Relaxed crystal structures

LaW4B4 (P42/n), relaxed in r2SCAN:
{"group": "P4_2/n", "origin": 2, "cell": {"a": 7.602, "c": 4.331}, "sites": [["La", "2b", 0.25, 0.25, 0.75], ["W", "8g", 0.6173, 0.1235, 0.1111], ["B", "8g", 0.5756, 0.0656, 0.6119]]}

BaW4B4 (I-42m), relaxed in r2SCAN:
{"group": "I-42m", "cell": {"a": 4.393, "c": 32.533}, "sites": [["W", "8i", 0.2492, 0.2492, -0.0265], ["B", "8i", 0.2492, 0.2492, 0.05], ["B", "4e", 0, 0, 0.0847], ["B", "4e", 0, 0, 0.4179], ["W", "8h", 0, 0.5, 0.1008], ["Ba", "4e", 0, 0, 0.1829]]}

BaW4B4 (C2/m), relaxed in r2SCAN:
{"group": "C2/m", "cell": {"a": 6.145, "b": 6.185, "c": 16.604, "beta": 105.33}, "sites": [["B", "4i", 0.8978, 0, 0.0326], ["B", "4i", 0.3997, 0, 0.034], ["W", "8j", 0.1801, 0.2504, 0.077], ["W", "4i", 1.0093, 0, 0.188], ["W", "4i", 0.5157, 0, 0.1955], ["B", "8j", 0.2859, 0.2503, 0.2244], ["Ba", "4i", 0.1478, 0, 0.3754]]}

BaW4Al2B4 (I-42m), relaxed in r2SCAN:
{"group": "I-42m", "cell": {"a": 4.375, "c": 39.353}, "sites": [["W", "8i", 0.2501, 0.2501, -0.0221], ["B", "8i", 0.2495, 0.2495, 0.0411], ["B", "8h", 0, 0.5, 0.0679], ["W", "4e", 0, 0, 0.0847], ["W", "4e", 0, 0, 0.416], ["Al", "8h", 0, 0.5, 0.1306], ["Ba", "4e", 0, 0, 0.1969]]}

BaW24Al6B24 (P-42m), relaxed in r2SCAN:
{"group": "P-42m", "cell": {"a": 4.416, "c": 32.941}, "sites": [["W", "4n", 0.25, 0.25, 0.9727], ["B", "4n", 0.25, 0.25, 0.0482], ["B", "2g", 0, 0, 0.0802], ["B", "2h", 0.5, 0.5, 0.0802], ["W", "4m", 0, 0.5, 0.1011], ["W", "2g", 0, 0, 0.1557], ["W", "2h", 0.5, 0.5, 0.1557], ["B", "4m", 0, 0.5, 0.1765], ["B", "4n", 0.2496, 0.2496, 0.2085], ["W", "4n", 0.2506, 0.2506, 0.7701], ["W", "4n", 0.2494, 0.2494, 0.2834], ["B", "4n", 0.2507, 0.2507, 0.6944], ["B", "4m", 0, 0.5, 0.337], ["W", "2g", 0, 0, 0.3574], ["W", "2h", 0.5, 0.5, 0.3572], ["Al", "4m", 0, 0.5, 0.4102], ["Al", "2h", 0.5, 0.5, 0.4564], ["Ba", "1c", 0, 0, 0.5]]}

BaW24Al4Ge2B24 (P-42m), relaxed in r2SCAN:
{"group": "P-42m", "cell": {"a": 4.414, "c": 33.021}, "sites": [["W", "4n", 0.25, 0.25, 0.9728], ["B", "4n", 0.2499, 0.2499, 0.0481], ["B", "2g", 0, 0, 0.08], ["B", "2h", 0.5, 0.5, 0.08], ["W", "4m", 0, 0.5, 0.1009], ["W", "2g", 0, 0, 0.1552], ["W", "2h", 0.5, 0.5, 0.1552], ["B", "4m", 0, 0.5, 0.1761], ["B", "4n", 0.2497, 0.2497, 0.2079], ["W", "4n", 0.2502, 0.2502, 0.7706], ["W", "4n", 0.2498, 0.2498, 0.2827], ["B", "4n", 0.2504, 0.2504, 0.6951], ["B", "4m", 0, 0.5, 0.3361], ["W", "2g", 0, 0, 0.3565], ["W", "2h", 0.5, 0.5, 0.3563], ["Al", "4m", 0, 0.5, 0.4083], ["Ge", "2h", 0.5, 0.5, 0.4503], ["Ba", "1c", 0, 0, 0.5]]}

BaW24Al4B24As2 (P-42m), relaxed in r2SCAN:
{"group": "P-42m", "cell": {"a": 4.418, "c": 32.968}, "sites": [["W", "4n", 0.25, 0.25, 0.9728], ["B", "4n", 0.2499, 0.2499, 0.0481], ["B", "2g", 0, 0, 0.08], ["B", "2h", 0.5, 0.5, 0.08], ["W", "4m", 0, 0.5, 0.101], ["W", "2g", 0, 0, 0.1553], ["W", "2h", 0.5, 0.5, 0.1553], ["B", "4m", 0, 0.5, 0.1762], ["B", "4n", 0.2496, 0.2496, 0.2081], ["W", "4n", 0.2504, 0.2504, 0.7706], ["W", "4n", 0.249, 0.249, 0.283], ["B", "4n", 0.251, 0.251, 0.6951], ["B", "4m", 0, 0.5, 0.3358], ["W", "2g", 0, 0, 0.3577], ["W", "2h", 0.5, 0.5, 0.3568], ["Al", "4m", 0, 0.5, 0.4073], ["As", "2h", 0.5, 0.5, 0.4496], ["Ba", "1c", 0, 0, 0.5]]}

BaW30Al4Ge2B32 (Cmmm), relaxed in r2SCAN:
{"group": "Cmmm", "cell": {"a": 6.238, "b": 6.24, "c": 39.983}, "sites": [["W", "4e", 0.25, 0.25, 0], ["B", "4k", 0, 0, 0.0223], ["B", "4l", 0, 0.5, 0.0223], ["B", "8n", 0, 0.25, 0.0468], ["W", "8o", 0.25, 0, 0.0639], ["W", "8n", 0, 0.25, 0.1095], ["B", "8o", 0.25, 0, 0.1264], ["B", "4k", 0, 0, 0.1528], ["B", "4l", 0, 0.5, 0.1528], ["W", "8m", 0.25, 0.25, 0.1703], ["W", "4k", 0, 0, 0.215], ["W", "4l", 0, 0.5, 0.215], ["B", "8m", 0.25, 0.25, 0.2324], ["B", "8o", 0.2497, 0, 0.2587], ["W", "8n", 0, 0.2502, 0.2763], ["W", "8o", 0.2497, 0, 0.3205], ["B", "8n", 0, 0.2504, 0.3387], ["B", "8m", 0.25, 0.25, 0.3646], ["W", "4k", 0, 0, 0.3814], ["W", "4l", 0, 0.5, 0.3812], ["Al", "8m", 0.25, 0.25, 0.4243], ["Ge", "4l", 0, 0.5, 0.4592], ["Ba", "2d", 0, 0, 0.5]]}

BaW32Al4Ge4B32 (Cmmm), relaxed in r2SCAN:
{"group": "Cmmm", "cell": {"a": 6.244, "b": 6.244, "c": 43.035}, "sites": [["Ge", "2a", 0, 0, 0], ["Ge", "2b", 0.5, 0, 0], ["W", "8m", 0.25, 0.25, 0.0387], ["B", "4k", 0, 0, 0.0562], ["B", "4l", 0, 0.5, 0.0562], ["B", "8n", 0, 0.25, 0.079], ["W", "8o", 0.25, 0, 0.0961], ["W", "8n", 0, 0.25, 0.1372], ["B", "8o", 0.2499, 0, 0.1534], ["B", "4k", 0, 0, 0.1779], ["B", "4l", 0, 0.5, 0.1779], ["W", "8m", 0.25, 0.25, 0.1939], ["W", "4k", 0, 0, 0.2356], ["W", "4l", 0, 0.5, 0.2357], ["B", "8m", 0.25, 0.25, 0.2516], ["B", "8o", 0.2497, 0, 0.2761], ["W", "8n", 0, 0.2503, 0.2925], ["W", "8o", 0.2498, 0, 0.3334], ["B", "8n", 0, 0.2505, 0.3504], ["B", "8m", 0.25, 0.25, 0.3744], ["W", "4k", 0, 0, 0.39], ["W", "4l", 0, 0.5, 0.3899], ["Al", "8m", 0.25, 0.25, 0.4297], ["Ge", "4l", 0, 0.5, 0.4619], ["Ba", "2d", 0, 0, 0.5]]}

BaW28Al6Ge2B32 (Cmmm), relaxed in r2SCAN:
{"group": "Cmmm", "cell": {"a": 6.24, "b": 6.234, "c": 39.879}, "sites": [["Al", "4e", 0.25, 0.25, 0], ["B", "4k", 0, 0, 0.0214], ["B", "4l", 0, 0.5, 0.0214], ["B", "8n", 0, 0.25, 0.0455], ["W", "8o", 0.2499, 0, 0.0634], ["W", "8n", 0, 0.25, 0.108], ["B", "8o", 0.2499, 0, 0.1259], ["B", "4k", 0, 0, 0.152], ["B", "4l", 0, 0.5, 0.152], ["W", "8m", 0.25, 0.25, 0.1692], ["W", "4k", 0, 0, 0.2144], ["W", "4l", 0, 0.5, 0.2144], ["B", "8m", 0.25, 0.25, 0.2315], ["B", "8o", 0.2497, 0, 0.258], ["W", "8n", 0, 0.2503, 0.2758], ["W", "8o", 0.2497, 0, 0.32], ["B", "8n", 0, 0.2505, 0.3383], ["B", "8m", 0.25, 0.25, 0.3643], ["W", "4k", 0, 0, 0.3811], ["W", "4l", 0, 0.5, 0.3809], ["Al", "8m", 0.25, 0.25, 0.4241], ["Ge", "4l", 0, 0.5, 0.4589], ["Ba", "2d", 0, 0, 0.5]]}

BaTiW29Al4Ge2B32 (P2/m), relaxed in r2SCAN:
{"group": "P2/m", "cell": {"a": 4.412, "b": 39.927, "c": 4.412, "beta": 89.99}, "sites": [["Ti", "1d", 0.5, 0, 0], ["W", "1c", 0, 0, 0.5], ["B", "2i", 0, 0.0221, 0], ["B", "2l", 0.5, 0.0221, 0.5], ["B", "4o", 0.2509, 0.0461, 0.2492], ["W", "4o", 0.2521, 0.064, 0.7522], ["W", "4o", 0.2502, 0.1089, 0.2498], ["B", "4o", 0.2498, 0.1262, 0.7499], ["B", "2i", 0, 0.1525, 0], ["B", "2l", 0.5, 0.1525, 0.5], ["W", "2j", 0.5, 0.1698, 0], ["W", "2k", 0, 0.1699, 0.5], ["W", "2i", 0, 0.2148, 0], ["W", "2l", 0.5, 0.2148, 0.5], ["B", "2j", 0.5, 0.2321, 0], ["B", "2k", 0, 0.2321, 0.5], ["B", "4o", 0.2498, 0.2584, 0.7503], ["W", "4o", 0.2501, 0.2762, 0.2504], ["W", "4o", 0.2498, 0.3204, 0.7503], ["B", "4o", 0.2504, 0.3386, 0.2505], ["B", "2j", 0.5, 0.3645, 0], ["B", "2k", 0, 0.3645, 0.5], ["W", "2i", 0, 0.3813, 0], ["W", "2l", 0.5, 0.3812, 0.5], ["Al", "2j", 0.5, 0.4242, 0], ["Al", "2k", 0, 0.4242, 0.5], ["Ge", "2l", 0.5, 0.459, 0.5], ["Ba", "1b", 0, 0.5, 0]]}

BaTiW29Al4Ge2B32 (Cmmm), relaxed in r2SCAN:
{"group": "Cmmm", "cell": {"a": 6.275, "b": 6.2, "c": 39.951}, "sites": [["Ti", "2a", 0, 0, 0], ["W", "2b", 0.5, 0, 0], ["B", "8m", 0.25, 0.25, 0.0222], ["B", "8o", 0.2495, 0, 0.046], ["W", "8n", 0, 0.2472, 0.0641], ["W", "8o", 0.2499, 0, 0.1089], ["B", "8n", 0, 0.2499, 0.1262], ["B", "4k", 0, 0, 0.1524], ["B", "4l", 0, 0.5, 0.1524], ["W", "8m", 0.25, 0.25, 0.1699], ["W", "4k", 0, 0, 0.2149], ["W", "4l", 0, 0.5, 0.2149], ["B", "8m", 0.25, 0.25, 0.2321], ["B", "8n", 0, 0.2496, 0.2585], ["W", "8o", 0.2505, 0, 0.2762], ["W", "8n", 0, 0.2496, 0.3204], ["B", "8o", 0.2506, 0, 0.3387], ["B", "8m", 0.25, 0.25, 0.3645], ["W", "4k", 0, 0, 0.3813], ["W", "4l", 0, 0.5, 0.3812], ["Al", "8m", 0.25, 0.25, 0.4242], ["Ge", "4l", 0, 0.5, 0.459], ["Ba", "2d", 0, 0, 0.5]]}

BaTiW29Al4Ge2B32 (Cm), relaxed in r2SCAN:
{"group": "Cm", "cell": {"a": 6.199, "b": 6.274, "c": 39.964, "beta": 89.99}, "sites": [["Ba", "2a", -0.0009, 0, 0.0004], ["Ge", "2a", 0.5, 0, 0.041], ["Al", "4b", 0.2488, 0.2477, 0.0761], ["W", "2a", 0, 0, 0.1187], ["W", "2a", 0.5007, 0, 0.1187], ["B", "4b", 0.2504, 0.2489, 0.1361], ["B", "4b", 0.0003, 0.2505, 0.1598], ["Ti", "2a", 0.2504, 0, 0.1821], ["W", "2a", 0.7501, 0, 0.1822], ["B", "4b", 0.0002, 0.2499, 0.2043], ["B", "4b", 0.2502, 0.2493, 0.2281], ["W", "2a", 0.0026, 0, 0.2465], ["W", "2a", 0.4978, 0, 0.2465], ["W", "4b", 0.2503, 0.25, 0.2911], ["B", "2a", 0.0003, 0, 0.3086], ["B", "2a", 0.5002, 0, 0.3086], ["B", "2a", 0.2502, 0, 0.3346], ["B", "2a", 0.7502, 0, 0.3346], ["W", "4b", 0.0001, 0.25, 0.3521], ["W", "2a", 0.2502, 0, 0.3972], ["W", "2a", 0.7501, 0, 0.3972], ["B", "4b", 0.0001, 0.25, 0.4146], ["B", "4b", 0.2501, 0.25, 0.4407], ["W", "2a", 0.0001, 0, 0.4583], ["W", "2a", 0.5, 0, 0.4583], ["W", "4b", 0.25, 0.25, 0.503], ["B", "2a", 0, 0, 0.5204], ["B", "2a", 0.5, 0, 0.5205], ["B", "4b", 0, 0.25, 0.5468], ["W", "2a", 0.2499, 0, 0.5641], ["W", "2a", 0.75, 0, 0.5641], ["W", "4b", -0.0001, 0.25, 0.6092], ["B", "2a", 0.2498, 0, 0.6264], ["B", "2a", 0.75, 0, 0.6264], ["B", "2a", -0.0001, 0, 0.6528], ["B", "2a", 0.4998, 0, 0.6528], ["W", "4b", 0.2498, 0.25, 0.67], ["W", "2a", -0.0002, 0, 0.7151], ["W", "2a", 0.4998, 0, 0.7151], ["B", "4b", 0.2498, 0.25, 0.7323], ["B", "2a", 0.2494, 0, 0.7587], ["B", "2a", 0.7501, 0, 0.7587], ["W", "4b", -0.0003, 0.2504, 0.7764], ["W", "2a", 0.2492, 0, 0.8205], ["W", "2a", 0.7501, 0, 0.8205], ["B", "4b", -0.0004, 0.2505, 0.8388], ["B", "4b", 0.2496, 0.25, 0.8647], ["W", "2a", -0.0004, 0, 0.8815], ["W", "2a", 0.4996, 0, 0.8813], ["Al", "4b", 0.2495, 0.2501, 0.9244], ["Ge", "2a", 0.4994, 0, 0.9593]]}
